Relaxed surfaces of Cu2CdO4 (I41/a)

Miller indices refer to the conventional cell with roughly a = 5.7 Å, c = 9.4 Å. A slab's termination, or an adsorbate's site, needn't be the most stable one. Unless it was free, the lattice is the bulk crystal's, which may come from another functional.

A (101) slab with H2O added as an adsorbate (8 Cd, 16 Cu, 2 H and 33 O atoms), relaxed in r2SCAN with the first 19 atoms held:
59
Lattice="5.6479 0 0 0 10.9278 0 0 0 24.0501" pbc="T T F"
Cu 3.956 4.96 6.196
O 5.409 5.931 6.395
O 1.936 0.132 6.671
O 2.467 4.27 6.83
Cd 4.258 7.75 6.826
O 0.789 10.288 6.794
Cd 1.296 2.468 6.864
O 4.995 1.435 7.357
O 2.262 6.874 7.358
O 0.021 3.725 8.134
O 3.143 9.121 8.106
Cu 0.078 5.556 8.227
Cu 4.157 2.744 8.337
Cu 1.528 8.254 8.299
Cu 2.882 10.908 8.329
Cu 0.098 0.102 8.363
Cu 2.712 5.391 8.359
O 2.633 1.76 8.556
O 5.621 7.357 8.568
O 0.71 9.586 9.295
O 3.321 3.994 9.361
O 3.005 6.457 9.849
O 0.116 1.028 9.937
O 0.613 5.265 9.997
O 3.456 10.701 10.072
Cd 1.364 3.005 10.246
Cd 4.281 8.489 10.206
Cu 1.431 6.747 10.744
Cu 4.197 1.275 10.811
Cd 4.254 5.003 11.271
Cd 1.39 10.461 11.351
O 5 2.757 11.535
O 2.196 8.257 11.474
O 2.636 1.542 11.719
O 5.524 6.994 11.651
O 2.274 3.995 12.171
O 4.958 9.366 12.287
O 0.088 0.668 12.995
O 2.958 6.263 12.964
Cu 2.882 2.628 13.223
Cu 1.435 5.264 13.169
Cu 5.52 7.925 13.239
Cu 2.764 8.056 13.214
Cu 5.595 2.477 13.26
Cu 4.173 10.718 13.264
O 5.561 4.292 13.377
O 2.553 9.859 13.459
O 3.518 1.208 14.219
O 0.596 6.551 14.233
Cd 4.212 5.455 14.645
Cd 1.517 0.389 14.706
O 2.903 3.747 14.736
O 4.813 8.626 14.819
O 3.665 7.839 14.888
O 0.515 2.258 15.015
H 1.045 6.21 15.55
Cu 1.243 3.794 15.657
O 1.251 5.594 16.389
H 1.97 5.969 16.907

A (101) slab with H2O added as an adsorbate (8 Cd, 16 Cu, 2 H and 33 O atoms), relaxed in r2SCAN with the first 19 atoms held:
59
Lattice="5.6479 0 0 0 10.9278 0 0 0 24.0501" pbc="T T F"
Cu 3.956 4.96 6.196
O 5.409 5.931 6.395
O 1.936 0.132 6.671
O 2.467 4.27 6.83
Cd 4.258 7.75 6.826
O 0.789 10.288 6.794
Cd 1.296 2.468 6.864
O 4.995 1.435 7.357
O 2.262 6.874 7.358
O 0.021 3.725 8.134
O 3.143 9.121 8.106
Cu 0.078 5.556 8.227
Cu 4.157 2.744 8.337
Cu 1.528 8.254 8.299
Cu 2.882 10.908 8.329
Cu 0.098 0.102 8.363
Cu 2.712 5.391 8.359
O 2.633 1.76 8.556
O 5.621 7.357 8.568
O 0.712 9.588 9.293
O 3.323 3.995 9.362
O 3.01 6.453 9.849
O 0.112 1.014 9.942
O 0.624 5.26 9.988
O 3.432 10.71 10.081
Cd 1.369 3.018 10.242
Cd 4.277 8.507 10.209
Cu 1.434 6.737 10.737
Cu 4.196 1.276 10.812
Cd 4.257 5.02 11.276
Cd 1.372 10.463 11.378
O 5.014 2.756 11.496
O 2.202 8.23 11.477
O 5.516 7.008 11.609
O 2.637 1.582 11.727
O 2.278 4.031 12.206
O 4.984 9.401 12.263
O 2.966 6.264 13.039
O 0.091 0.712 13.082
Cu 5.617 2.543 13.217
Cu 2.89 2.656 13.217
Cu 1.431 5.292 13.214
Cu 5.53 7.931 13.19
Cu 2.758 8.06 13.225
O 5.53 4.364 13.253
Cu 4.152 10.741 13.278
O 2.521 9.859 13.4
O 0.581 6.573 14.208
O 3.413 1.222 14.257
Cd 4.287 5.511 14.677
Cd 1.369 0.138 14.813
O 3.063 3.708 14.77
O 4.843 8.685 14.758
O 3.688 7.924 14.884
O 0.52 2.412 14.995
H 5.336 2.363 15.493
Cu 2.569 2.379 15.909
O 1.955 0.858 16.815
H 2.666 0.341 17.205

A (101) slab with NH3 added as an adsorbate (8 Cd, 16 Cu, 3 H, 1 N and 32 O atoms), relaxed in r2SCAN with the first 19 atoms held:
60
Lattice="5.6479 0 0 0 10.9278 0 0 0 24.0501" pbc="T T F"
Cu 3.956 4.96 6.196
O 5.409 5.931 6.395
O 1.936 0.132 6.671
O 2.467 4.27 6.83
Cd 4.258 7.75 6.826
O 0.789 10.288 6.794
Cd 1.296 2.468 6.864
O 4.995 1.435 7.357
O 2.262 6.874 7.358
O 0.021 3.725 8.134
O 3.143 9.121 8.106
Cu 0.078 5.556 8.227
Cu 4.157 2.744 8.337
Cu 1.528 8.254 8.299
Cu 2.882 10.908 8.329
Cu 0.098 0.102 8.363
Cu 2.712 5.391 8.359
O 2.633 1.76 8.556
O 5.621 7.357 8.568
O 0.709 9.586 9.295
O 3.322 3.995 9.36
O 0.112 1.022 9.936
O 3.005 6.46 9.851
O 0.62 5.266 9.995
O 3.446 10.698 10.074
Cd 4.277 8.495 10.211
Cd 1.37 3.004 10.251
Cu 1.432 6.748 10.748
Cu 4.192 1.27 10.808
Cd 4.258 5.009 11.267
Cd 1.387 10.457 11.358
O 4.998 2.753 11.509
O 2.196 8.253 11.492
O 5.517 7.004 11.637
O 2.635 1.546 11.725
O 2.289 4.012 12.176
O 4.953 9.369 12.298
O 0.075 0.681 12.982
O 2.965 6.265 12.992
Cu 5.593 2.493 13.23
Cu 2.881 2.643 13.236
Cu 1.443 5.27 13.182
Cu 5.519 7.912 13.233
Cu 2.76 8.056 13.239
O 5.557 4.307 13.297
Cu 4.165 10.725 13.273
O 2.549 9.861 13.482
O 3.51 1.217 14.23
O 0.587 6.543 14.224
Cd 4.253 5.421 14.644
Cd 1.501 0.421 14.693
O 2.869 3.769 14.748
O 4.828 8.616 14.821
O 3.674 7.842 14.908
O 0.476 2.283 14.991
Cu 1.18 3.794 15.714
H 1.222 6.179 15.926
N 1.428 5.469 16.655
H 2.394 5.584 16.948
H 0.848 5.66 17.464

A (101) slab with NH3 added as an adsorbate (8 Cd, 16 Cu, 3 H, 1 N and 32 O atoms), relaxed in r2SCAN with the first 19 atoms held:
60
Lattice="5.6479 0 0 0 10.9278 0 0 0 24.0501" pbc="T T F"
Cu 3.956 4.96 6.196
O 5.409 5.931 6.395
O 1.936 0.132 6.671
O 2.467 4.27 6.83
Cd 4.258 7.75 6.826
O 0.789 10.288 6.794
Cd 1.296 2.468 6.864
O 4.995 1.435 7.357
O 2.262 6.874 7.358
O 0.021 3.725 8.134
O 3.143 9.121 8.106
Cu 0.078 5.556 8.227
Cu 4.157 2.744 8.337
Cu 1.528 8.254 8.299
Cu 2.882 10.908 8.329
Cu 0.098 0.102 8.363
Cu 2.712 5.391 8.359
O 2.633 1.76 8.556
O 5.621 7.357 8.568
O 0.712 9.589 9.295
O 3.323 3.994 9.362
O 3.012 6.448 9.846
O 0.118 1.029 9.942
O 0.617 5.255 9.993
O 3.45 10.713 10.071
Cd 4.279 8.499 10.19
Cd 1.358 3.019 10.261
Cu 1.438 6.731 10.733
Cu 4.201 1.285 10.813
Cd 4.274 4.988 11.286
O 2.198 8.237 11.442
Cd 1.366 10.484 11.373
O 5.015 2.748 11.565
O 5.527 6.994 11.624
O 2.623 1.579 11.689
O 2.305 4.026 12.195
O 4.947 9.373 12.252
O 2.992 6.263 12.967
O 0.04 0.663 13.068
Cu 2.909 2.618 13.193
Cu 1.468 5.284 13.207
Cu 5.528 7.93 13.195
Cu 2.757 8.049 13.173
Cu 4.112 10.699 13.243
Cu 5.55 2.474 13.339
O 5.598 4.312 13.372
O 2.504 9.833 13.363
O 3.335 1.128 14.184
O 0.631 6.598 14.204
O 3.18 3.737 14.727
Cd 4.321 5.546 14.655
O 4.813 8.664 14.774
Cd 1.358 0.254 14.865
O 3.641 7.884 14.87
O 0.197 2.165 15.163
Cu 1.665 3.099 15.344
H 2.29 8.91 16.018
H 0.648 8.869 16.104
N 1.467 9.446 16.301
H 1.511 9.63 17.294

A (101) slab with NH3 added as an adsorbate (8 Cd, 16 Cu, 3 H, 1 N and 32 O atoms), relaxed in r2SCAN with the first 19 atoms held:
60
Lattice="5.6479 0 0 0 10.9278 0 0 0 24.0501" pbc="T T F"
Cu 3.956 4.96 6.196
O 5.409 5.931 6.395
O 1.936 0.132 6.671
O 2.467 4.27 6.83
Cd 4.258 7.75 6.826
O 0.789 10.288 6.794
Cd 1.296 2.468 6.864
O 4.995 1.435 7.357
O 2.262 6.874 7.358
O 0.021 3.725 8.134
O 3.143 9.121 8.106
Cu 0.078 5.556 8.227
Cu 4.157 2.744 8.337
Cu 1.528 8.254 8.299
Cu 2.882 10.908 8.329
Cu 0.098 0.102 8.363
Cu 2.712 5.391 8.359
O 2.633 1.76 8.556
O 5.621 7.357 8.568
O 0.719 9.588 9.298
O 3.315 3.997 9.358
O 0.125 1.013 9.944
O 2.999 6.446 9.865
O 0.596 5.282 9.998
O 3.458 10.686 10.065
Cd 1.332 3.036 10.216
Cd 4.288 8.513 10.215
Cu 4.192 1.279 10.773
Cu 1.427 6.745 10.756
Cd 4.207 5.026 11.309
O 4.954 2.778 11.445
Cd 1.409 10.475 11.383
O 2.239 8.206 11.525
O 2.621 1.564 11.634
O 5.508 7.054 11.62
O 2.175 4.016 12.199
O 5.073 9.481 12.281
O 0.17 0.81 13.209
Cu 2.673 2.556 13.173
Cu 5.562 2.64 13.208
Cu 1.385 5.314 13.229
O 2.979 6.223 13.182
Cu 5.555 7.977 13.202
O 5.423 4.444 13.26
Cu 2.802 8.053 13.274
Cu 4.248 10.792 13.283
O 2.627 9.88 13.411
O 3.47 1.242 14.187
O 0.598 6.63 14.212
O 2.269 3.383 14.734
O 4.883 8.726 14.78
Cd 1.589 0.228 14.861
Cd 4.29 5.579 14.878
O 3.734 7.962 14.925
Cu 0.663 3.15 15.492
H 3.853 3.252 15.883
N 4.672 3.808 16.152
O 1.017 1.412 16.53
H 0.185 1.121 16.92
H 4.656 3.882 17.165

A (101) slab (8 Cd, 16 Cu and 32 O atoms), relaxed in r2SCAN with the first 19 atoms held:
56
Lattice="5.6479 0 0 0 10.9278 0 0 0 24.0501" pbc="T T F"
Cu 3.956 4.96 6.196
O 5.409 5.931 6.395
O 1.936 0.132 6.671
O 2.467 4.27 6.83
Cd 4.258 7.75 6.826
O 0.789 10.288 6.794
Cd 1.296 2.468 6.864
O 4.995 1.435 7.357
O 2.262 6.874 7.358
O 0.021 3.725 8.134
O 3.143 9.121 8.106
Cu 0.078 5.556 8.227
Cu 4.157 2.744 8.337
Cu 1.528 8.254 8.299
Cu 2.882 10.908 8.329
Cu 0.098 0.102 8.363
Cu 2.712 5.391 8.359
O 2.633 1.76 8.556
O 5.621 7.357 8.568
O 0.71 9.587 9.293
O 3.324 3.994 9.362
O 3.011 6.451 9.849
O 0.117 1.032 9.939
O 0.623 5.252 9.989
O 3.45 10.711 10.074
Cd 4.268 8.488 10.197
Cd 1.362 3.017 10.26
Cu 1.434 6.729 10.737
Cu 4.202 1.285 10.814
Cd 4.273 4.999 11.29
Cd 1.37 10.455 11.352
O 2.186 8.231 11.477
O 5.01 2.762 11.561
O 5.519 6.983 11.612
O 2.624 1.565 11.7
O 2.31 4.021 12.188
O 4.928 9.356 12.256
O 0.018 0.658 12.981
O 3.002 6.254 12.996
Cu 2.923 2.624 13.19
Cu 1.478 5.27 13.214
Cu 5.537 7.913 13.188
Cu 2.754 8.034 13.223
Cu 4.11 10.688 13.249
Cu 5.556 2.459 13.323
O 5.612 4.291 13.411
O 2.496 9.822 13.443
O 3.379 1.139 14.19
O 0.64 6.579 14.195
Cd 1.382 0.266 14.722
O 3.17 3.745 14.719
Cd 4.339 5.548 14.686
O 4.847 8.656 14.756
O 3.7 7.883 14.879
O 0.225 2.086 15.153
Cu 1.678 3.058 15.35
